Relaxed structures from a DFT study of anatase TiO2; (001) film at -0.5% biaxial strain

They can include metastable forms, forms that only their symmetry keeps from distorting, and reference structures, such as a clean host or a free molecule. Many lattices were held, and may come from another functional. Learned potentials proposed many of the starting structures, and made any amorphous part.

A crystal, started in the anatase structure (TiO2), relaxed in PBEsol while clamped as a (001) film:
{"group": "I4_1/amd", "origin": 2, "cell": {"a": 3.751, "c": 9.628}, "sites": [["O", "8e", 0, 0.25, 0.1685], ["Ti", "4b", 0, 0.25, 0.375]]}

A crystal, started in the anatase structure (TiO2), relaxed in r2SCAN+rVV10 while clamped as a (001) film:
{"group": "I4_1/amd", "origin": 2, "cell": {"a": 3.756, "c": 9.6}, "sites": [["O", "8e", 0, 0.25, 0.1679], ["Ti", "4b", 0, 0.25, 0.375]]}

A crystal, started in the anatase structure (TiO2), relaxed in LDA while clamped as a (001) film:
{"group": "I4_1/amd", "origin": 2, "cell": {"a": 3.724, "c": 9.537}, "sites": [["O", "8e", 0, 0.25, 0.1681], ["Ti", "4b", 0, 0.25, 0.375]]}
